Relaxed structures: amorphous Co55B28Ni17

A learned potential made each cell by melting and quenching, and DFT then relaxed it at 0 K.

A cell of the glass, with its volume free (B28Co54Ni17), relaxed in r2SCAN:
99
Lattice="9.7077 0 0 0 9.7077 0 0 0 9.7077" pbc="T T T"
Co 4.069 2.141 0.021
Co 6.561 2.469 0.005
Co 7.377 0.204 0.05
Co 1.747 1.566 0.136
Co 4.639 4.487 0.312
Ni 4.406 6.966 0.359
Co 0.742 7.35 0.949
B 2.637 7.76 0.861
Co 2.424 3.662 1.024
B 0.965 5.259 0.99
Co 6.633 5.961 0.966
Co 8.356 4.068 1.085
B 0.123 0.978 1.332
Ni 5.372 0.717 1.389
Co 6.363 8.234 1.434
B 3.279 1.041 1.535
B 0.267 2.756 1.468
B 6.296 3.94 1.461
Co 8.747 9.053 1.725
Co 1.681 9.459 1.769
Ni 8.028 1.751 2.044
Co 2.735 5.89 2.038
Co 8.793 6.187 2.073
Co 3.936 8.554 2.143
Co 4.467 2.804 2.27
B 6.941 0.105 2.454
B 5.175 7.054 2.536
Ni 5.009 5.123 2.571
Co 1.774 2.029 2.697
Co 0.776 4.347 2.652
B 2.088 7.671 2.653
B 8.908 3.224 3.045
Co 0.144 7.961 3.345
Co 7.016 3.842 3.358
Co 3.802 0.727 3.468
Co 6.927 6.586 3.458
Ni 6.099 1.439 3.694
Co 2.807 4.003 3.725
Co 0.116 0.678 3.78
Ni 3.704 7.044 4.015
Co 5.524 8.676 3.975
Co 1.382 6.23 4.104
Ni 7.819 9.044 4.055
B 4.352 2.584 4.309
Co 8.934 5.003 4.255
Co 2.127 8.894 4.293
Co 0.435 2.964 4.633
Ni 4.739 5.06 4.797
Co 2.272 1.492 5.058
Co 8.014 1.714 5.186
B 2.96 5.546 5.242
Co 8.817 7.055 5.208
B 6.857 7.629 5.247
B 3.925 8.754 5.219
Co 5.966 3.152 5.438
B 8.032 3.734 5.55
B 0.741 8.16 5.53
Ni 6.944 5.49 5.588
Co 4.569 1.09 5.74
B 0.297 1.294 5.943
Co 3.437 3.347 5.956
Co 1.333 4.736 6
Co 5.049 7.148 6.148
Co 2.427 7.254 6.24
Co 8.881 9.339 6.17
Ni 6.41 9.311 6.351
B 1.485 2.682 6.532
B 5.385 4.749 6.611
B 6.301 1.732 6.653
Ni 1.521 9.58 6.841
Co 9.266 2.92 6.95
Co 8.994 5.331 6.867
Ni 7.432 7.194 7.217
Co 3.866 9.05 7.216
Co 3.505 5.309 7.265
Co 7.136 3.868 7.501
Co 0.115 7.569 7.493
Co 7.83 1.183 7.679
Co 2.93 1.72 7.695
B 1.37 5.961 7.672
B 0.794 1.526 7.912
Co 4.937 3.24 7.852
B 4.113 7.182 8.024
B 8.035 8.9 8.011
Ni 5.394 0.89 8.224
Co 5.712 5.859 8.27
Ni 1.295 3.723 8.364
Ni 2.215 7.824 8.594
B 8.765 4.012 8.677
B 7.727 5.618 8.739
Co 5.856 8.325 8.695
B 3.213 3.747 8.759
Co 9.672 5.701 9.13
Co 0.18 9.475 9.129
Ni 9.15 2.169 9.398
B 6.617 4.386 9.42
Co 2.467 5.635 9.396
Co 8.194 7.559 9.554
Ni 3.61 9.442 9.641

A cell of the glass, with its volume free (B28Co56Ni17), relaxed in r2SCAN:
101
Lattice="9.7984 0 0 0 9.7984 0 0 0 9.7984" pbc="T T T"
Co 9.739 7.215 0.009
Co 3.933 0.415 0.099
B 1.619 3.151 0.143
Co 3.587 3.619 0.296
Co 7.923 1.376 0.655
Ni 1.351 5.069 0.669
Ni 1.659 1.339 0.819
Ni 5.849 4.346 0.798
Co 8.025 5.416 0.793
Co 6.095 0.018 0.988
Ni 6.011 6.876 0.996
Ni 9.57 3.222 1.257
Co 1.978 7.259 1.339
B 7.503 3.321 1.384
Co 8.1 8.328 1.439
B 0.347 8.594 1.463
Co 3.832 5.608 1.757
Ni 4.256 8.609 1.971
Co 3.871 1.512 2.118
Ni 2.174 3.4 2.247
B 4.378 3.605 2.186
Co 9.666 6.283 2.219
Co 9.559 0.612 2.269
Co 6.216 2.199 2.447
Co 1.987 9.286 2.443
B 6.232 8.41 2.468
B 1.957 5.603 2.624
B 8.205 2.187 2.718
B 5.135 6.899 2.841
B 1.705 1.436 2.863
B 0.533 4.499 2.854
B 5.415 0.294 3.004
Co 8.168 4.438 2.965
Co 7.263 6.796 3.136
Co 5.757 4.938 3.197
Ni 7.489 0.047 3.346
Ni 3.137 7.173 3.515
Co 9.712 8.235 3.52
Co 0.171 2.626 3.596
Co 3.302 4.777 4.029
Co 3.562 0.207 4.067
Co 4.647 2.821 4.092
B 8.863 6.191 4.094
B 1.816 8.413 4.313
Co 5.415 8.364 4.332
Co 1.152 6.111 4.427
Co 2.434 2.485 4.451
B 4.67 6.381 4.539
Co 1.025 0.467 4.637
Co 7.096 3.34 4.727
B 8.93 9.457 4.84
Co 5.963 1.009 4.917
Co 9.432 4.303 4.979
Co 8.528 1.567 5.16
Ni 7.865 7.825 5.253
B 1.877 4.303 5.384
Co 5.259 4.728 5.56
B 9.365 6.478 5.699
Co 3.244 8.162 5.725
B 5.564 2.696 5.882
Co 7.464 5.483 5.898
B 4.627 9.586 5.881
Co 0.773 8.055 6.001
Co 2.932 0.994 6.171
Co 3.027 5.837 6.209
Co 1.037 2.705 6.383
Co 3.573 3.326 6.44
Ni 5.359 6.97 6.372
Co 0.709 5.235 6.753
Co 6.338 9.297 6.815
Ni 8.771 9.453 6.841
B 9.274 1.546 7.02
Ni 8.515 3.443 6.959
B 7.138 7.494 7.126
Co 4.987 1.466 7.316
B 2.182 8.361 7.436
Ni 1.121 0.412 7.474
Co 6.103 3.585 7.54
Co 8.917 6.986 7.58
B 3.728 7.235 7.621
Co 3.951 9.216 7.84
Co 7.436 1.425 7.967
B 0.462 8.38 8.075
Co 2.15 4.154 8.22
Co 4.405 5.313 8.197
Ni 6.951 5.67 8.315
Co 2.722 1.87 8.446
B 4.323 3.175 8.369
Ni 1.835 6.604 8.414
Co 5.72 7.714 8.617
B 5.798 0.135 8.71
Co 0.155 2.386 8.746
Co 9.505 4.894 8.788
Co 7.634 8.992 8.938
Co 7.751 3.453 9.21
B 7.676 7.091 9.526
Co 2.014 8.938 9.466
Ni 9.672 0.011 9.612
Co 5.633 2.131 9.661
B 3.105 5.549 9.693
Co 3.801 7.413 9.711

A cell of the glass, with its volume free (B28Co54Ni17), relaxed in r2SCAN:
99
Lattice="9.7113 0 0 0 9.7113 0 0 0 9.7113" pbc="T T T"
Co 0.195 6.139 0.049
Ni 2.121 4.757 0.356
Co 4.651 0.559 0.54
Co 5.795 4.36 0.635
Co 3.478 8.331 0.63
Co 7.221 0.675 0.778
Co 7.751 5.94 0.848
Co 1.01 8.29 0.779
Co 1.011 2.398 1.026
Co 3.612 2.876 1.176
Co 8.123 3.135 1.192
B 0.148 4.359 1.228
B 0.678 0.39 1.383
B 7.329 7.902 1.427
B 3.868 4.989 1.517
B 9.085 7.345 1.608
Co 5.858 2.177 1.702
B 9.009 1.461 1.752
Co 2.5 6.627 1.81
Co 2.57 0.362 1.877
Co 5.571 6.586 1.916
Co 8.756 9.209 2.236
Ni 6.141 9.108 2.458
Co 0.149 5.824 2.595
B 2.162 2.262 2.668
Co 2.373 4.254 2.841
Ni 7.58 4.891 2.916
Co 3.917 8.354 2.905
Co 5.113 4.1 2.96
Co 4.049 1.687 3.131
B 6.906 3.111 3.136
Co 9.66 3.341 3.176
Co 1.061 8.212 3.229
Co 0.647 1.026 3.311
Co 7.754 7.356 3.357
Co 7.728 1.354 3.451
Co 3.928 5.96 3.583
B 1.776 6.086 3.648
B 6.085 5.819 3.762
B 9.054 5.034 4.348
B 7.122 9.099 4.287
Ni 2.786 0.085 4.501
B 3.851 3.62 4.487
Ni 5.251 0.121 4.587
Co 5.478 7.485 4.592
Co 2.067 2.534 4.68
Ni 5.679 2.493 4.717
Co 2.713 7.418 4.786
Co 9.126 9.183 4.873
Ni 7.746 3.534 4.967
Co 0.29 6.689 5.011
B 0.514 3.882 5.076
B 3.871 1.718 5.163
Co 7.507 5.987 5.234
B 1.154 0.612 5.345
Co 9.407 1.966 5.326
Ni 2.393 4.974 5.308
Ni 5.256 4.931 5.409
Co 7.303 0.897 5.824
B 4.023 8.777 5.898
B 8.27 7.614 5.955
Co 3.886 3.232 6.575
B 1.841 6.485 6.637
Co 3.994 6.792 6.639
Co 6.046 8.449 6.634
Ni 1.964 8.566 6.641
Co 4.991 1.015 6.743
B 7.03 4.78 6.677
Co 9.112 4.764 6.655
Co 2.627 1.199 6.777
Co 1.239 3.247 6.889
Co 6.437 2.913 7.002
Ni 0.393 0.546 7.157
Co 8.215 9.053 7.338
Ni 0.021 7.12 7.398
Co 8.514 2.273 7.677
Co 7.383 6.614 7.673
Co 2.869 5 7.752
Co 5.342 4.959 7.841
B 0.927 5.372 7.969
B 5.388 7.081 8.048
Ni 4.106 8.832 8.051
Co 6.617 0.676 8.341
B 3.814 1.096 8.455
B 0.797 1.98 8.503
B 0.564 8.681 8.502
Co 2.619 2.737 8.738
Co 7.601 4.352 8.673
Co 2.155 7.183 8.661
Co 5.048 2.575 8.812
Co 0.136 3.835 8.955
Co 2.042 0.333 9.1
B 3.98 4.223 9.316
B 6.247 6.086 9.306
Ni 9.323 0.668 9.437
B 6.986 2.518 9.353
Ni 8.454 8.098 9.475
Ni 4.196 6.229 9.56
Ni 5.992 8.182 9.645

A cell of the glass, with its volume free (B28Co56Ni17), relaxed in r2SCAN:
101
Lattice="9.7903 0 0 0 9.7903 0 0 0 9.7903" pbc="T T T"
Ni 6.109 4.852 0.186
Co 8.596 5.067 0.179
Ni 5.424 8.283 0.307
B 7.413 8.942 0.355
B 4.096 9.748 0.536
B 0.563 3.908 0.565
Ni 2.377 4.966 0.603
B 0.547 5.895 0.638
B 0.669 8.917 0.702
Ni 0.72 1.186 0.891
B 3.57 3.183 0.957
Co 9.048 7.547 0.966
B 5.651 6.493 1.217
Co 5.781 2.819 1.261
Co 5.976 0.528 1.399
Co 8.634 2.883 1.363
Co 3.587 6.985 1.43
Co 2.435 9.056 1.46
Co 8.394 0.336 1.669
Ni 4.409 4.803 1.83
Co 3.659 1.354 1.941
Co 1.817 3.089 2.22
Ni 7.552 5.872 2.219
Co 0.095 4.914 2.323
Co 7.002 8.227 2.294
Co 1.318 7.069 2.377
B 1.808 0.936 2.593
Co 4.595 8.801 2.628
Co 0.369 9.174 2.806
B 5.361 1.692 3.017
Co 9.723 1.778 3.156
Co 7.337 1.948 3.177
B 8.454 3.713 3.165
Co 5.369 6.601 3.155
Ni 6.345 4.179 3.294
B 6.244 0.144 3.444
B 3.203 7.281 3.355
Co 4.009 3.149 3.503
Co 2.547 5.316 3.577
Co 8.881 7.317 3.743
Co 2.534 9.096 3.885
B 4.642 5.012 3.979
B 8.6 5.262 4.018
B 0.569 5.883 4.062
Co 8.133 9.639 4.165
Co 1.991 1.703 4.398
Ni 4.415 0.609 4.51
Co 0.625 3.869 4.451
Co 5.994 8.241 4.606
B 2.567 3.661 4.818
Co 5.865 2.494 5.018
Co 7.978 3.662 5.129
Co 3.998 6.734 5.145
Co 1.519 7.316 5.064
B 7.6 1.483 5.191
Co 0.537 9.463 5.164
B 3.7 2.348 5.298
Co 6.637 5.811 5.328
Ni 9.541 1.801 5.464
Co 4.386 4.291 5.8
B 4.325 8.858 5.937
Co 9.35 5.857 5.954
Ni 8.103 7.941 5.984
Ni 6.231 0.23 6.151
Co 2.072 5.27 6.162
Ni 2.717 0.244 6.306
B 6.322 3.823 6.437
Ni 2.319 2.904 6.694
Co 0.032 3.616 6.779
Co 8.576 0.183 6.894
Ni 5.491 7.536 6.943
Ni 4.552 1.889 6.973
Co 7.607 2.248 7.04
B 3.939 5.839 7.054
Co 2.981 7.681 7.242
B 7.336 6.643 7.257
B 1.12 6.657 7.278
Co 0.774 8.62 7.253
Ni 0.786 1.301 7.581
Co 5.777 5.318 7.615
Co 7.939 4.624 7.745
B 6.07 1.023 8.013
B 2.884 1.466 7.954
Co 4.489 9.47 8.061
B 2.535 5.835 8.172
Co 6.986 8.904 8.194
Co 9.108 7.02 8.267
Ni 5.952 3.083 8.424
Co 3.731 4.078 8.459
Co 0.788 4.988 8.482
Co 9.321 2.789 8.913
Co 2.127 9.735 8.978
Co 4.257 6.392 9.081
Co 9.228 9.538 9.104
Co 7.065 6.823 9.336
Co 7.428 1.304 9.407
Co 4.293 1.732 9.415
Co 1.971 2.696 9.358
Co 1.624 7.289 9.474
B 3.465 8.266 9.456
B 7.456 3.365 9.589
